Relaxed structures: P63/mmc NiAs(10-10) on Fm-3m Ag(111)

4 cells of NiAs(10-10) on 10 of Ag(111), with [0001] along [1-21]; the film is strained by +0.4% and +0.0% in the plane and −0.1% along its normal. The learned potential PET-MAD placed the film on the substrate, for up to three pairs of terminations. DFT then relaxed up to 6 Å on each side of the interface, with the rest of the substrate held and the rest of the film rigid, and the same atoms of each slab alone.

The strained slab of P63/mmc NiAs(10-10) alone (32 As and 32 Ni atoms), relaxed in r2SCAN+rVV10:
64
Lattice="0 5.0002 0 -14.4344 0 0 0 0 25.6" pbc="T T F"
As -10.808 3.468 7.242
As -3.589 3.467 7.242
As -14.417 4.002 7.241
As -7.199 4 7.243
Ni -12.845 2.525 8.314
Ni -8.774 2.525 8.315
Ni -5.623 2.526 8.316
Ni -1.552 2.525 8.314
Ni -12.38 4.944 8.314
Ni -9.233 4.945 8.315
Ni -5.162 4.945 8.313
Ni -2.019 4.944 8.315
As -14.416 0.989 9.079
As -7.198 0.994 9.079
As -10.808 1.477 9.08
As -3.589 1.478 9.081
As -12.61 3.734 10.303
As -9.002 3.736 10.303
As -5.393 3.738 10.303
As -1.784 3.733 10.303
Ni -7.196 2.473 11.248
Ni -10.807 4.999 11.249
Ni -3.586 4.999 11.248
Ni -14.414 2.473 11.251
Ni -10.805 2.486 11.296
Ni -3.591 2.487 11.297
Ni -14.415 4.985 11.295
Ni -7.198 4.986 11.296
As -12.61 1.236 12.283
As -9.001 1.236 12.283
As -5.393 1.236 12.283
As -1.784 1.236 12.283
As -14.414 3.736 13.326
As -10.806 3.736 13.326
As -7.197 3.736 13.326
As -3.588 3.736 13.326
Ni -12.609 2.493 14.347
Ni -9 2.493 14.347
Ni -5.391 2.493 14.347
Ni -1.783 2.493 14.347
Ni -12.611 4.979 14.347
Ni -9.002 4.979 14.347
Ni -5.394 4.979 14.347
Ni -1.785 4.979 14.347
As -14.414 1.236 15.308
As -10.806 1.236 15.308
As -7.197 1.236 15.308
As -3.588 1.236 15.308
As -12.612 3.735 16.511
As -9.003 3.735 16.511
As -5.395 3.735 16.511
As -1.786 3.735 16.511
Ni -14.417 0.022 17.296
Ni -10.809 0.022 17.296
Ni -7.2 0.022 17.296
Ni -3.591 0.022 17.296
Ni -14.414 2.443 17.298
Ni -10.805 2.443 17.298
Ni -7.196 2.443 17.298
Ni -3.588 2.443 17.298
As -12.611 1.232 18.344
As -9.002 1.232 18.344
As -5.394 1.232 18.344
As -1.785 1.232 18.344
